Relaxed structures from a DFT study of the step O-H* + Hf(MeCp)2Me(OMe) → O-Hf(MeCp)2(OMe)* + CH4 on hydroxylated α-Al2O3(0001), with 15.3 bridging OH per nm²

They can include metastable forms, forms that only their symmetry keeps from distorting, and reference structures, such as a clean host or a free molecule. Many lattices were held, and may come from another functional. Learned potentials proposed many of the starting structures, and made any amorphous part.

A slab (49 Al, 13 C, 37 H, 1 Hf and 85 O atoms), relaxed in r2SCAN+rVV10 with the first 35 atoms held:
185
Lattice="12.5758 0 0 -6.2879 10.891 0 0 0 22" pbc="T T F"
Al 0.001 0 4.75
Al 8.085 1.556 4.75
Al 3.594 3.112 4.75
Al -0.897 4.668 4.75
Al 7.187 6.224 4.75
Al 2.696 7.78 4.75
Al -1.796 9.335 4.75
O 11.002 0.59 4.887
O 1.299 1.069 4.887
O 3.871 1.453 4.887
O 6.511 2.146 4.887
O 9.383 2.625 4.887
O -0.621 3.009 4.887
O 2.019 3.702 4.887
O 4.892 4.181 4.887
O 7.464 4.565 4.887
O -2.472 5.258 4.887
O 0.401 5.737 4.887
O 2.972 6.121 4.887
O 5.612 6.814 4.887
O -4.091 7.293 4.887
O -1.519 7.677 4.887
O 1.121 8.369 4.887
O 3.994 8.848 4.887
O 6.565 9.233 4.887
O -3.37 9.925 4.887
O -0.498 10.404 4.887
O 2.074 10.788 4.887
Al 5.39 1.038 5.752
Al 0.899 2.594 5.752
Al 8.984 4.149 5.752
Al 4.492 5.705 5.752
Al 0.001 7.261 5.752
Al -4.49 8.817 5.752
Al 3.594 10.373 5.752
Al 2.695 0.518 6.03
Al 10.78 2.075 6.03
Al 6.29 3.631 6.03
Al 1.795 5.186 6.03
Al -2.694 6.742 6.028
Al 5.392 8.299 6.029
Al 0.899 9.855 6.027
O 4.278 0.07 7.031
O 6.788 0.56 7.028
O 9.6 0.932 7.026
O -0.214 1.621 7.029
O 2.298 2.118 7.032
O 5.109 2.493 7.032
O 7.869 3.177 7.029
O 10.382 3.668 7.028
O 0.616 4.043 7.032
O 3.375 4.732 7.037
O 5.885 5.222 7.028
O 8.7 5.598 7.025
O -1.117 6.292 7.025
O 1.397 6.783 7.024
O 4.204 7.152 7.028
O 6.971 7.845 7.025
O -3.093 8.339 7.024
O -0.283 8.713 7.028
O 2.477 9.403 7.026
O 4.993 9.894 7.024
O -4.771 10.268 7.024
Al 8.089 1.556 7.9
Al 3.599 3.108 7.903
Al -0.905 4.668 7.909
Al 7.188 6.22 7.896
Al 2.69 7.781 7.891
Al -1.798 9.335 7.9
Al -6.283 10.888 7.9
Al 5.392 1.037 8.36
Al 0.896 2.589 8.357
Al 8.983 4.151 8.363
Al 4.487 5.709 8.357
Al -0.014 7.269 8.351
Al -4.487 8.814 8.357
Al 3.596 10.375 8.353
O 8.364 0.123 9.205
O 11.191 0.475 9.209
O 1.121 0.96 9.208
O 3.875 1.685 9.211
O 6.692 2.034 9.221
O 9.197 2.515 9.211
O -0.609 3.228 9.22
O 2.2 3.597 9.238
O 4.685 4.09 9.244
O 7.456 4.784 9.205
O -2.283 5.135 9.219
O 0.202 5.636 9.187
O 2.958 6.331 9.22
O 5.801 6.702 9.197
O 8.302 7.182 9.206
O -1.526 7.904 9.208
O 1.308 8.253 9.215
O 3.814 8.737 9.193
O 6.569 9.458 9.202
O -3.177 9.813 9.208
O -0.675 10.295 9.218
Al 2.709 0.512 10.128
Al 10.78 2.064 10.133
Al 6.291 3.629 10.141
Al 1.738 5.19 10.088
Al -2.699 6.727 10.143
Al 5.406 8.301 10.13
Al 0.917 9.856 10.127
Al 12.565 0.013 10.469
Al 8.066 1.576 10.47
Al 3.566 3.144 10.478
Al -0.884 4.655 10.5
Al 7.154 6.245 10.457
Al 2.724 7.804 10.451
Al -1.802 9.335 10.466
O 9.604 1.089 11.314
O 2.454 1.997 11.334
H 0.334 2.176 11.339
O 5.097 2.678 11.334
O 6.035 5.106 11.347
O 8.67 5.758 11.317
O -1.377 6.17 11.306
O 4.247 7.314 11.262
O -2.953 8.227 11.344
O -0.247 8.845 11.326
O 5.139 9.781 11.338
O -4.754 10.438 11.304
O 6.941 0.434 11.354
H 4.839 0.584 11.401
O -0.407 1.545 11.354
O 7.659 3.093 11.375
O -2.03 3.521 11.355
H 8.408 3.714 11.405
O 0.647 4.376 11.424
O 1.567 6.699 11.385
H 0.716 7.186 11.379
O 6.769 7.769 11.352
H 7.526 8.379 11.379
O 2.286 9.315 11.353
H 3.04 9.93 11.404
O -2.203 10.861 11.371
O 3.124 4.701 11.467
H 3.885 5.32 11.455
H -0.915 6.467 12.108
H 7.335 0.164 12.189
H 9.764 1.358 12.219
H 2.823 1.696 12.168
H 5.29 2.928 12.239
H -1.641 3.241 12.188
H 6.452 4.831 12.169
H 8.815 6.029 12.223
H 4.422 7.447 12.201
H -2.654 8.011 12.23
H -0.109 9.155 12.224
H 5.45 9.487 12.199
H -4.579 10.622 12.227
Hf 1.496 5.177 13.124
H 0.845 2.058 13.209
H 4.931 5.856 13.218
H 2.708 7.509 13.208
O -0.033 6.39 13.56
C 1.147 2.801 13.928
H 3.391 2.798 13.857
H -1.736 4.185 14.044
C 4.407 6.304 14.05
H -2.049 6.48 13.968
C 3.069 6.88 14.021
H 11.051 2.442 14.296
C 2.468 3.194 14.26
C -1.076 6.745 14.416
H -1.071 7.826 14.604
C -1.245 3.432 14.671
C 0.246 3.569 14.695
H 1.205 8.702 14.935
C 2.386 4.192 15.258
C 4.873 6.354 15.349
H -1.019 6.236 15.385
C 2.819 7.354 15.364
C 1.023 4.432 15.511
H -1.665 3.533 15.675
H 3.216 4.712 15.713
H 5.81 5.94 15.703
C 1.636 8.163 15.785
H 0.644 5.16 16.215
C 3.898 7.01 16.156
H 0.832 7.551 16.211
H 1.912 8.897 16.547
H 3.994 7.221 17.216

A slab (49 Al, 13 C, 37 H, 1 Hf and 85 O atoms), relaxed in rev-vdW-DF2 with the first 35 atoms held:
185
Lattice="12.5758 0 0 -6.2879 10.891 0 0 0 22" pbc="T T F"
Al 0.001 0 4.75
Al 8.085 1.556 4.75
Al 3.594 3.112 4.75
Al -0.897 4.668 4.75
Al 7.187 6.224 4.75
Al 2.696 7.78 4.75
Al -1.796 9.335 4.75
O 11.002 0.59 4.887
O 1.299 1.069 4.887
O 3.871 1.453 4.887
O 6.511 2.146 4.887
O 9.383 2.625 4.887
O -0.621 3.009 4.887
O 2.019 3.702 4.887
O 4.892 4.181 4.887
O 7.464 4.565 4.887
O -2.472 5.258 4.887
O 0.401 5.737 4.887
O 2.972 6.121 4.887
O 5.612 6.814 4.887
O -4.091 7.293 4.887
O -1.519 7.677 4.887
O 1.121 8.369 4.887
O 3.994 8.848 4.887
O 6.565 9.233 4.887
O -3.37 9.925 4.887
O -0.498 10.404 4.887
O 2.074 10.788 4.887
Al 5.39 1.038 5.752
Al 0.899 2.594 5.752
Al 8.984 4.149 5.752
Al 4.492 5.705 5.752
Al 0.001 7.261 5.752
Al -4.49 8.817 5.752
Al 3.594 10.373 5.752
Al 0.899 9.855 6.05
Al 2.695 0.519 6.052
Al 10.781 2.075 6.052
Al 6.29 3.631 6.052
Al 1.795 5.186 6.052
Al -2.694 6.742 6.05
Al 5.392 8.299 6.051
O 9.602 0.933 7.048
O 10.383 3.665 7.05
O 5.885 5.22 7.05
O 8.702 5.599 7.047
O -1.119 6.292 7.047
O 1.398 6.781 7.046
O 4.206 7.154 7.05
O 6.969 7.845 7.047
O -3.092 8.337 7.045
O -0.281 8.715 7.05
O 2.475 9.404 7.049
O 4.993 9.891 7.046
O -4.769 10.269 7.046
O 4.276 0.07 7.053
O 6.789 0.558 7.05
O -0.216 1.622 7.051
O 2.299 2.116 7.054
O 5.111 2.494 7.054
O 7.867 3.177 7.051
O 0.618 4.044 7.053
O 3.373 4.733 7.059
Al 8.089 1.556 7.931
Al 3.598 3.108 7.935
Al -0.904 4.668 7.939
Al 7.188 6.22 7.927
Al 2.691 7.781 7.924
Al -1.797 9.335 7.931
Al -6.281 10.888 7.931
Al 5.392 1.037 8.393
Al 0.896 2.589 8.39
Al 8.983 4.15 8.396
Al 4.486 5.71 8.391
Al -0.013 7.267 8.384
Al -4.487 8.814 8.39
Al 3.597 10.374 8.386
O 8.364 0.122 9.249
O 7.456 4.782 9.25
O 0.204 5.633 9.229
O 5.801 6.704 9.241
O 3.816 8.736 9.238
O 6.569 9.456 9.247
O 11.191 0.476 9.255
O 1.124 0.959 9.252
O 3.875 1.685 9.256
O 6.692 2.036 9.265
O 9.199 2.515 9.256
O -0.611 3.226 9.264
O 2.199 3.598 9.284
O 4.687 4.09 9.29
O -2.284 5.136 9.263
O 2.956 6.33 9.267
O 8.305 7.181 9.25
O -1.527 7.902 9.251
O 1.307 8.255 9.259
O -3.177 9.815 9.252
O -0.672 10.295 9.262
Al 2.711 0.513 10.181
Al 10.781 2.064 10.187
Al 6.291 3.629 10.195
Al 1.737 5.191 10.15
Al -2.697 6.726 10.197
Al 5.407 8.3 10.183
Al 0.919 9.857 10.179
Al 12.565 0.015 10.53
Al 8.067 1.578 10.531
Al 3.564 3.149 10.54
Al 7.153 6.245 10.518
Al 2.722 7.803 10.514
Al -1.8 9.334 10.525
Al -0.885 4.654 10.558
O 4.25 7.295 11.329
O 6.929 0.436 11.424
O 9.608 1.073 11.381
O -0.399 1.555 11.425
O 2.444 1.999 11.404
H 0.353 2.192 11.41
O 5.1 2.662 11.401
O 7.665 3.101 11.447
O 10.531 3.524 11.424
O 6.022 5.107 11.417
O 8.673 5.743 11.387
O -1.36 6.184 11.362
H 0.688 7.203 11.44
O 6.776 7.777 11.423
O -2.967 8.229 11.412
H 7.544 8.393 11.445
O -0.24 8.83 11.393
O 2.294 9.323 11.424
O 5.127 9.782 11.409
O -4.749 10.422 11.371
O -2.195 10.867 11.442
H 4.858 0.596 11.471
H 8.424 3.73 11.476
O 0.647 4.36 11.498
O 3.128 4.711 11.54
H 3.893 5.346 11.521
O 1.548 6.703 11.457
H 3.059 9.944 11.471
H 2.835 1.688 12.237
H 6.454 4.822 12.241
H -0.931 6.44 12.211
H 7.339 0.158 12.261
H 9.767 1.353 12.295
H 5.295 2.925 12.312
H -1.644 3.237 12.262
H 8.81 6.034 12.3
H 4.425 7.444 12.277
H -2.658 8.014 12.306
H -0.103 9.159 12.296
H 5.457 9.478 12.272
H -4.574 10.626 12.301
Hf 1.481 5.181 13.21
H 0.854 2.046 13.314
H 4.92 5.848 13.318
H 2.697 7.535 13.284
O -0.074 6.377 13.648
C 1.154 2.804 14.032
H 3.409 2.817 13.957
C 4.395 6.324 14.145
H -2.094 6.458 14.109
C 3.052 6.902 14.108
H -1.767 4.151 14.166
H 11.055 2.4 14.423
C 2.477 3.213 14.361
C -1.104 6.751 14.524
H -1.107 7.847 14.675
C -1.251 3.403 14.794
C 0.242 3.566 14.803
H 1.179 8.747 14.996
C 2.386 4.218 15.358
C 4.866 6.395 15.447
C 2.805 7.401 15.449
H -1.013 6.275 15.516
C 1.016 4.445 15.615
H -1.666 3.5 15.81
H 3.218 4.748 15.818
H 5.811 5.983 15.808
C 1.628 8.231 15.863
C 3.89 7.067 16.249
H 0.629 5.175 16.326
H 0.824 7.635 16.333
H 1.923 8.999 16.597
H 3.992 7.3 17.311

A slab (49 Al, 13 C, 37 H, 1 Hf and 85 O atoms), relaxed in PBEsol with the first 35 atoms held:
185
Lattice="12.5758 0 0 -6.2879 10.891 0 0 0 22" pbc="T T F"
Al 0.001 0 4.75
Al 8.085 1.556 4.75
Al 3.594 3.112 4.75
Al -0.897 4.668 4.75
Al 7.187 6.224 4.75
Al 2.696 7.78 4.75
Al -1.796 9.335 4.75
O 11.002 0.59 4.887
O 1.299 1.069 4.887
O 3.871 1.453 4.887
O 6.511 2.146 4.887
O 9.383 2.625 4.887
O -0.621 3.009 4.887
O 2.019 3.702 4.887
O 4.892 4.181 4.887
O 7.464 4.565 4.887
O -2.472 5.258 4.887
O 0.401 5.737 4.887
O 2.972 6.121 4.887
O 5.612 6.814 4.887
O -4.091 7.293 4.887
O -1.519 7.677 4.887
O 1.121 8.369 4.887
O 3.994 8.848 4.887
O 6.565 9.233 4.887
O -3.37 9.925 4.887
O -0.498 10.404 4.887
O 2.074 10.788 4.887
Al 5.39 1.038 5.752
Al 0.899 2.594 5.752
Al 8.984 4.149 5.752
Al 4.492 5.705 5.752
Al 0.001 7.261 5.752
Al -4.49 8.817 5.752
Al 3.594 10.373 5.752
Al 2.695 0.519 6.043
Al 10.781 2.075 6.043
Al 6.29 3.631 6.043
Al 1.795 5.186 6.044
Al -2.694 6.742 6.042
Al 5.392 8.299 6.043
Al 0.899 9.855 6.041
O 4.276 0.071 7.043
O 6.787 0.559 7.039
O 9.603 0.932 7.037
O -0.215 1.623 7.041
O 2.297 2.116 7.044
O 5.111 2.493 7.044
O 7.867 3.178 7.041
O 10.381 3.666 7.04
O 0.618 4.043 7.044
O 3.373 4.734 7.049
O 5.884 5.221 7.04
O 8.702 5.598 7.037
O -1.119 6.292 7.038
O 1.396 6.781 7.037
O 4.205 7.152 7.041
O 6.97 7.846 7.037
O -3.093 8.336 7.035
O -0.281 8.714 7.039
O 2.476 9.405 7.039
O 4.992 9.892 7.036
O -4.768 10.267 7.036
Al 8.09 1.556 7.915
Al 3.598 3.109 7.92
Al -0.904 4.668 7.925
Al 7.188 6.22 7.913
Al 2.69 7.781 7.91
Al -1.798 9.335 7.915
Al -6.281 10.887 7.916
Al 5.391 1.037 8.376
Al 0.896 2.589 8.375
Al 8.983 4.151 8.38
Al 4.485 5.711 8.375
Al -0.014 7.267 8.368
Al -4.487 8.812 8.374
Al 3.598 10.373 8.37
O 8.365 0.125 9.226
O 11.192 0.474 9.235
O 1.122 0.959 9.232
O 3.875 1.688 9.235
O 6.692 2.035 9.244
O 9.198 2.515 9.235
O -0.611 3.228 9.245
O 7.455 4.784 9.228
O -2.283 5.134 9.245
O 0.2 5.634 9.212
O 2.954 6.333 9.246
O 5.8 6.702 9.223
O 8.303 7.18 9.231
O -1.526 7.902 9.232
O 1.308 8.255 9.237
O 3.815 8.735 9.219
O 6.57 9.457 9.225
O -3.176 9.813 9.231
O -0.674 10.295 9.239
O 2.198 3.599 9.264
O 4.684 4.092 9.269
Al 1.735 5.194 10.126
Al 0.919 9.858 10.148
Al 2.711 0.511 10.155
Al 10.781 2.062 10.162
Al 6.289 3.63 10.166
Al -2.696 6.725 10.175
Al 5.407 8.3 10.161
Al 12.566 0.012 10.502
Al 8.065 1.579 10.502
Al 3.562 3.15 10.513
Al -0.889 4.654 10.534
Al 7.151 6.246 10.492
Al 2.722 7.805 10.489
Al -1.801 9.334 10.497
O 4.247 7.293 11.303
O -4.748 10.419 11.337
O 6.936 0.43 11.395
H 4.859 0.599 11.428
O 9.606 1.073 11.351
O -0.399 1.55 11.397
O 2.447 1.994 11.377
H 0.358 2.185 11.37
O 5.098 2.663 11.369
O 7.662 3.104 11.414
O 10.537 3.514 11.4
H 8.422 3.738 11.428
O 6.03 5.102 11.396
O 8.671 5.739 11.354
O -1.373 6.175 11.351
O 1.548 6.709 11.43
H 0.69 7.222 11.414
O 6.775 7.78 11.392
O -2.961 8.224 11.385
H 7.545 8.398 11.404
O -0.237 8.83 11.359
O 2.293 9.329 11.391
O 5.13 9.778 11.377
H 3.063 9.95 11.426
O -2.196 10.868 11.409
O 0.647 4.366 11.468
O 3.121 4.717 11.505
H 3.881 5.363 11.48
H 7.39 0.124 12.2
H 2.862 1.674 12.196
H -1.607 3.218 12.221
H 6.504 4.79 12.187
H -0.904 6.42 12.192
H 5.479 9.451 12.223
H 9.764 1.385 12.253
H 5.294 2.957 12.271
H 8.822 6.046 12.259
H 4.411 7.424 12.26
H -2.608 7.98 12.256
H -0.098 9.186 12.25
H -4.571 10.64 12.262
Hf 1.49 5.185 13.163
H 4.909 5.862 13.24
H 2.669 7.521 13.241
H 0.851 2.074 13.256
O -0.068 6.374 13.589
H 3.409 2.839 13.883
C 1.157 2.829 13.979
H -1.753 4.191 14.133
C 4.387 6.322 14.083
H -2.077 6.508 14.061
C 3.052 6.905 14.069
C 2.48 3.234 14.299
H 11.067 2.436 14.37
C -1.072 6.733 14.486
H -1.032 7.817 14.711
C -1.234 3.435 14.751
C 0.253 3.594 14.753
H 1.195 8.751 15.019
C 2.4 4.244 15.289
H -1.001 6.19 15.448
C 4.867 6.371 15.383
C 2.811 7.378 15.414
C 1.033 4.472 15.554
H 3.238 4.787 15.734
H 5.819 5.956 15.729
H -1.646 3.519 15.77
C 1.635 8.183 15.858
C 3.902 7.028 16.199
H 0.652 5.21 16.264
H 0.821 7.562 16.282
H 1.92 8.906 16.641
H 4.008 7.242 17.267
